Relaxed surfaces of SnPrNaSe3 (C2)

Miller indices refer to the conventional cell with roughly a = 7.4 Å, b = 12.8 Å, c = 7.4 Å, beta = 109.5°. A slab's termination, or an adsorbate's site, needn't be the most stable one. Unless it was free, the lattice is the bulk crystal's, which may come from another functional.

A (10-1) slab (8 Na, 8 Pr, 24 Se and 8 Sn atoms), relaxed in r2SCAN+rVV10:
48
Lattice="8.5291 0 0 0 12.7992 0 0 0 24.6322" pbc="T T F"
Se 6.419 2.212 7.748
Na 4.323 0.002 7.808
Se 2.124 2.155 7.792
Se 6.468 6.344 7.752
Se 1.992 6.437 7.773
Sn 4.519 4.141 7.901
Pr 8.521 4.24 7.897
Na 4.268 8.406 7.91
Se 2.028 10.6 7.875
Se 6.389 10.608 7.862
Sn 0.106 12.713 7.932
Pr 8.443 8.519 8.005
Sn 2.1 6.355 10.628
Sn 6.3 10.629 10.627
Se 0.116 0.014 10.695
Na 6.444 2.04 10.73
Pr 2.238 2.119 10.72
Se 4.331 4.244 10.746
Se 0.139 4.265 10.729
Na 6.435 6.382 10.788
Se 0.021 8.54 10.839
Pr 2.184 10.665 10.809
Se 4.24 12.745 10.796
Se 4.314 8.6 10.901
Se 2.198 2.2 13.731
Se 6.491 2.14 13.794
Pr 4.328 4.265 13.823
Se 2.272 6.345 13.837
Na 0.077 12.782 13.844
Se 6.396 6.413 13.938
Na 0.068 8.44 13.902
Pr 4.274 8.519 13.913
Se 2.181 10.644 13.886
Se 6.373 10.664 13.903
Sn 0.212 4.229 14.005
Sn 4.412 12.755 14.004
Pr 6.598 2.12 16.627
Na 2.244 2.006 16.723
Sn 6.406 6.313 16.7
Sn 1.993 10.541 16.731
Pr 6.52 10.64 16.735
Se 0.123 4.209 16.77
Se 4.484 4.2 16.757
Na 2.189 6.402 16.825
Se 4.388 8.555 16.841
Se 4.52 0.038 16.859
Se 0.093 8.611 16.884
Se 0.044 12.744 16.881

A (131) slab (8 Na, 8 Pr, 24 Se and 8 Sn atoms), relaxed in r2SCAN+rVV10 with the first 24 atoms held:
48
Lattice="9.5096 0 0 3.7028 11.4483 0 0 0 24.7255" pbc="T T F"
Sn 3.834 1.893 10.815
Se 10.41 2.861 10.797
Pr 7.594 3.81 10.843
Na 9.49 9.519 10.796
Se 6.534 10.487 10.809
Sn 3.754 11.432 10.81
Se 6.609 0.993 10.884
Se 4.77 4.768 10.891
Na 1.863 5.72 10.852
Se 8.473 6.661 10.913
Pr 5.647 7.629 10.855
Se 2.844 8.574 10.888
Na 0.981 2.816 13.812
Se 7.534 3.784 13.825
Sn 4.754 4.728 13.826
Sn 8.537 6.638 13.831
Se 5.603 7.606 13.813
Pr 6.647 0.926 13.871
Se 3.844 1.871 13.904
Se 11.312 5.737 13.9
Pr 2.787 8.554 13.859
Se 9.473 9.513 13.907
Na 6.566 10.465 13.868
Se 13.176 11.406 13.929
Se 0.142 0.066 7.946
Na 6.693 0.916 7.944
Se 3.763 1.898 7.911
Se 7.693 3.787 7.891
Na 4.801 4.773 7.902
Se 11.336 5.753 7.9
Se 5.602 7.732 7.911
Se 9.404 9.532 7.877
Pr 0.966 2.933 7.987
Sn 8.573 6.682 8.032
Sn 12.177 8.457 8.022
Pr 6.655 10.481 7.976
Pr 3.754 1.847 16.746
Pr 11.302 5.621 16.723
Se 8.534 6.61 16.684
Sn 9.464 9.452 16.72
Sn 0.208 0.028 16.77
Se 6.524 0.929 16.774
Na 7.51 3.78 16.79
Na 5.695 7.576 16.785
Se 12.181 8.44 16.765
Se 0.942 2.79 16.871
Se 4.59 4.693 16.893
Se 6.487 10.535 16.879

A (001) slab (8 Na, 8 Pr, 24 Se and 8 Sn atoms), relaxed in r2SCAN+rVV10:
48
Lattice="7.4185 0 0 0 12.7992 0 0 0 29.3924" pbc="T T F"
Na 1.142 10.807 8.147
Sn 1.078 2.041 8.187
Na 1.319 6.393 8.216
Se 2.347 4.066 9.406
Se 2.422 8.639 9.436
Se 2.457 0.114 9.492
Se 6.24 6.391 9.565
Se 6.176 10.76 9.592
Se 6.234 2.1 9.675
Sn 3.914 6.499 11.131
Pr 3.715 10.662 11.122
Pr 0.002 8.556 11.181
Pr 3.693 2.174 11.279
Pr 7.408 4.321 11.321
Sn 7.242 12.735 11.293
Se 4.868 8.518 12.805
Se 4.955 4.306 12.923
Se 4.857 12.782 12.869
Se 1.326 2.267 13.012
Se 1.194 6.494 12.964
Se 1.297 10.588 12.959
Sn 2.331 8.57 14.608
Na 2.49 0.031 14.681
Na 2.518 4.401 14.694
Na 6.211 6.43 14.711
Na 6.182 10.801 14.698
Sn 6.369 2.171 14.784
Se 0.088 0.094 16.429
Se 7.403 4.188 16.434
Se 7.375 8.666 16.381
Se 3.843 6.382 16.524
Se 3.746 10.706 16.47
Se 3.833 2.118 16.587
Sn 1.459 6.335 18.1
Pr 5.008 8.574 18.113
Pr 1.293 10.72 18.072
Pr 1.279 2.156 18.211
Sn 4.786 0.099 18.261
Pr 4.985 4.262 18.27
Se 2.467 8.5 19.717
Se 2.525 4.361 19.8
Se 2.461 12.79 19.827
Se 6.243 6.514 19.901
Se 6.279 2.239 19.957
Se 6.353 10.465 19.987
Na 0.14 4.407 21.246
Sn 0.204 8.441 21.206
Na 7.382 12.792 21.177

A (11-1) slab (4 Na, 4 Pr, 12 Se and 4 Sn atoms), relaxed in r2SCAN+rVV10 with the first 10 atoms held:
24
Lattice="7.3969 0 0 2.5029 8.1536 0 0 0 26.4237" pbc="T T F"
Pr 7.437 2.258 11.404
Na 8.746 6.317 11.376
Se 4.968 0.846 12.301
Se 6.199 4.808 12.331
Sn 3.786 3.379 13.199
Na 4.987 7.471 13.224
Se 1.19 1.923 14.138
Se 2.474 6.034 14.182
Sn 6.235 0.437 15.017
Pr 7.437 4.529 15.041
Na 8.347 4.249 8.159
Se 6.053 2.717 8.839
Se 7.286 6.725 8.759
Sn 5.147 5.347 9.633
Pr 3.766 1.073 9.738
Se 2.463 3.639 10.535
Se 3.814 7.918 10.605
Se 5.017 3.128 15.951
Se 6.266 7.063 16.155
Na 2.514 1.607 16.724
Pr 3.672 5.645 16.708
Se 1.351 4.264 17.738
Se 2.53 8.143 17.672
Sn 7.816 6.695 18.45
